Relaxed surfaces of PdCs2Cl5Cu (P4/mmm)

Miller indices refer to the conventional cell with roughly a = 7.5 Å, c = 4.7 Å. A slab's termination, or an adsorbate's site, needn't be the most stable one. Unless it was free, the lattice is the bulk crystal's, which may come from another functional.

A (101) slab (30 Cl, 12 Cs, 6 Cu and 6 Pd atoms), relaxed in r2SCAN with the first 22 atoms held:
54
Lattice="8.6491 0 0 0 14.6157 0 0 0 28.1066" pbc="T T F"
Cs 3.712 3.654 12.099
Cu 8.036 3.654 12.099
Cs 3.712 10.962 12.099
Cu 8.036 10.962 12.099
Cl 6.356 1.665 13.163
Cl 6.356 5.643 13.163
Cl 6.356 8.973 13.163
Cl 6.356 12.951 13.163
Cs 0.625 0 14.053
Pd 4.949 0 14.053
Cl 0.625 3.654 14.053
Cs 0.625 7.308 14.053
Pd 4.949 7.308 14.053
Cl 0.625 10.962 14.053
Cl 3.542 1.665 14.944
Cl 3.542 5.643 14.944
Cl 3.542 8.973 14.944
Cl 3.542 12.951 14.944
Cu 1.862 3.654 16.008
Cs 6.186 3.654 16.008
Cu 1.862 10.962 16.008
Cs 6.186 10.962 16.008
Cs 1.139 10.962 8.294
Cl 3.602 1.583 8.643
Cl 3.602 5.725 8.643
Cu 3.269 3.654 8.796
Cl 3.721 8.929 9.055
Cl 3.721 12.995 9.055
Pd 2.352 0.052 9.926
Pd 2.352 7.255 9.926
Cs 6.646 0.082 10.103
Cs 6.646 7.226 10.103
Cl 6.949 10.962 10.224
Cl 6.769 3.654 10.325
Cl 1.051 1.743 10.85
Cl 1.051 5.565 10.85
Cl 1.062 8.863 10.996
Cl 1.062 13.06 10.996
Cl 0.187 1.556 17.11
Cl 0.187 5.752 17.11
Cl 0.199 9.051 17.256
Cl 0.199 12.872 17.256
Cl 3.13 10.962 17.782
Cl 2.949 3.654 17.883
Cs 3.252 7.39 18.004
Cs 3.252 14.534 18.004
Pd 7.546 7.36 18.18
Pd 7.546 14.563 18.18
Cl 6.177 1.621 19.051
Cl 6.177 5.687 19.051
Cu 6.629 10.962 19.31
Cl 6.296 8.891 19.464
Cl 6.296 13.033 19.464
Cs 0.11 3.654 19.813

A (101) slab (15 Cl, 6 Cs, 3 Cu and 3 Pd atoms), relaxed in r2SCAN with the first 9 atoms held:
27
Lattice="7.3078 0 0 0 8.6491 0 0 0 27.0427" pbc="T T F"
Cs 3.654 3.712 12.099
Cu 3.654 8.036 12.099
Cl 1.665 6.356 13.163
Cl 5.643 6.356 13.163
Cs 0 0.625 14.053
Cl 3.654 0.625 14.053
Pd 0 4.949 14.053
Cl 1.665 3.542 14.944
Cl 5.643 3.542 14.944
Cs 3.654 1.309 8.05
Cl 1.708 4.12 8.565
Cl 5.6 4.12 8.565
Cu 3.654 5.033 9.143
Pd 0 2.722 9.664
Cl 3.654 7.085 10.075
Cs 0 6.833 10.279
Cl 1.635 1.315 10.641
Cl 5.673 1.315 10.641
Cs 3.654 6.089 16.355
Cl 1.644 0.364 17.152
Cl 5.664 0.364 17.152
Cu 3.654 1.139 17.732
Pd 0 7.684 18.211
Cs 0 3.39 18.408
Cl 3.654 3.163 18.497
Cl 1.617 6.378 19.129
Cl 5.69 6.378 19.129

A (111) slab (40 Cl, 16 Cs, 8 Cu and 8 Pd atoms), relaxed in r2SCAN with the first 30 atoms held:
72
Lattice="8.6491 0 0 3.7 16.5751 0 0 0 30.1671" pbc="T T F"
Cs 2.463 1.387 13.36
Cu 6.787 1.387 13.36
Cl 8.468 3.643 13.36
Cs 5.55 5.531 13.36
Pd 9.875 5.531 13.36
Cl 2.632 7.419 13.36
Cu 4.313 9.675 13.36
Cs 8.637 9.675 13.36
Cl 5.993 11.93 13.36
Pd 7.4 13.818 13.36
Cs 11.725 13.818 13.36
Cl 8.807 15.707 13.36
Cl 2.632 4.483 14.931
Cl 8.807 12.77 14.931
Cl 5.55 2.309 15.084
Cl 3.075 10.596 15.084
Cl 8.468 0.135 15.236
Cl 5.993 8.423 15.236
Cl 2.632 0.975 16.807
Cu 4.313 3.231 16.807
Cs 8.637 3.231 16.807
Cl 5.993 5.486 16.807
Cs 3.075 7.375 16.807
Pd 7.4 7.375 16.807
Cl 8.807 9.263 16.807
Cs 6.163 11.518 16.807
Cu 10.487 11.518 16.807
Cl 3.519 13.774 16.807
Pd 4.925 15.662 16.807
Cs 9.25 15.662 16.807
Cl 8.396 12.685 8.245
Cl 2.378 4.591 8.379
Cl 5.158 15.321 8.434
Cl 8.439 9.655 9.467
Cs 8.521 15.93 9.569
Cs 8.057 3.454 9.683
Cs 2.69 7.642 9.7
Cs 5.409 12.075 9.701
Cl 5.243 5.421 9.849
Pd 9.716 11.659 9.818
Pd 3.773 3.598 9.94
Cl 2.341 1.751 9.976
Cl 10.957 13.574 9.979
Cu 4.602 16.225 10.298
Cu 7.432 8.255 10.863
Cl 2.526 10.672 11.377
Cl 5.195 2.52 11.482
Cl 7.941 0.448 11.629
Cl 8.557 6.449 11.575
Cl 5.405 8.79 11.629
Cl 6.012 14.847 11.776
Cl 6.313 14.633 18.391
Cl 3.221 4.116 18.538
Cl 9.334 12.458 18.538
Cl 8.718 6.457 18.592
Cl 3.431 10.386 18.685
Cl 6.099 2.233 18.79
Cu 1.194 4.65 19.305
Cu 7.723 13.255 19.869
Pd 4.853 9.307 20.227
Cl 6.284 11.155 20.191
Cl 10.017 15.907 20.188
Pd 7.558 1.246 20.349
Cl 3.382 7.484 20.318
Cs 3.216 0.83 20.466
Cs 5.936 5.263 20.467
Cs 9.218 9.451 20.484
Cs 3.805 13.55 20.598
Cl 8.836 3.251 20.701
Cl 7.167 14.16 21.733
Cl 6.247 8.314 21.788
Cl 0.229 0.22 21.922

A (211) slab (20 Cl, 8 Cs, 4 Cu and 4 Pd atoms), relaxed in r2SCAN with the first 14 atoms held:
36
Lattice="8.6491 0 0 3.7 10.7015 0 0 0 28.0366" pbc="T T F"
Cl 5.107 2.508 12.076
Pd 3.7 0.721 12.684
Cs 8.025 0.721 12.684
Cl 5.55 6.071 12.684
Cl 5.993 9.635 13.292
Cl 8.468 4.063 13.529
Cu 4.313 7.499 14.018
Cs 8.637 7.499 14.018
Cl 5.107 0.234 14.508
Cl 2.632 5.364 14.745
Cs 5.55 3.576 15.353
Pd 9.875 3.576 15.353
Cl 11.725 8.927 15.353
Cl 8.468 1.789 15.961
Cl 8.582 9.012 8.232
Cs 5.272 1.618 8.759
Cl 11.439 10.195 9.367
Cs 5.661 8.485 9.976
Pd 9.964 8.525 10.032
Cl 7.797 3.488 10.069
Cl 8.518 6.807 10.662
Cl 2.401 1.133 10.797
Cs 2.383 4.566 11.316
Cu 7.033 4.787 11.621
Cl 11.371 8.007 11.856
Cu 10.581 10.689 16.16
Cl 5.784 6.86 16.287
Cs 6.177 10.335 16.861
Cl 2.635 3.053 17.131
Cl 8.615 7.965 17.452
Pd 7.236 6.232 18.063
Cl 6.024 0.47 18.162
Cs 2.822 6.368 18.158
Cu 6.112 2.544 18.521
Cl 5.735 4.587 18.842
Cl 8.628 5.659 19.78

A (102) slab (25 Cl, 10 Cs, 5 Cu and 5 Pd atoms), relaxed in r2SCAN with the first 18 atoms held:
45
Lattice="7.3078 0 0 0 15.3304 0 0 0 26.8063" pbc="T T F"
Cl 1.665 15.139 11.4
Cl 5.643 15.139 11.4
Cs 0 5.578 12
Cl 3.654 5.578 12
Cu 3.654 13.243 12
Cl 1.665 11.347 12.601
Cl 5.643 11.347 12.601
Cs 3.654 2.094 13.103
Pd 0 9.759 13.103
Cl 1.665 8.172 13.605
Cl 5.643 8.172 13.605
Cu 3.654 6.276 14.206
Cs 0 13.941 14.206
Cl 3.654 13.941 14.206
Cl 1.665 4.379 14.806
Cl 5.643 4.379 14.806
Pd 0 2.792 15.308
Cs 3.654 10.457 15.308
Cl 1.639 9.641 8.087
Cl 5.668 9.641 8.087
Pd 0 8.058 8.298
Cu 3.654 6.669 8.392
Cl 1.584 6.338 8.55
Cl 5.724 6.338 8.55
Cs 3.654 0.698 8.768
Cs 0 12.272 9.643
Cl 3.654 12.639 9.908
Cl 1.629 2.904 10.336
Cl 5.679 2.904 10.336
Cs 3.654 9.055 10.794
Pd 0 1.37 10.879
Cl 1.653 1.213 15.885
Cl 5.655 1.213 15.885
Cl 3.654 6.899 16.326
Cs 0 7.101 16.345
Cu 3.654 14.814 16.275
Cl 1.642 12.472 17.238
Cl 5.666 12.472 17.238
Cs 3.654 3.514 17.382
Pd 0 11.031 17.967
Cl 3.654 15.328 18.407
Cs 0 15.105 18.567
Cu 3.654 9.809 18.668
Cl 1.585 9.481 18.792
Cl 5.723 9.481 18.792
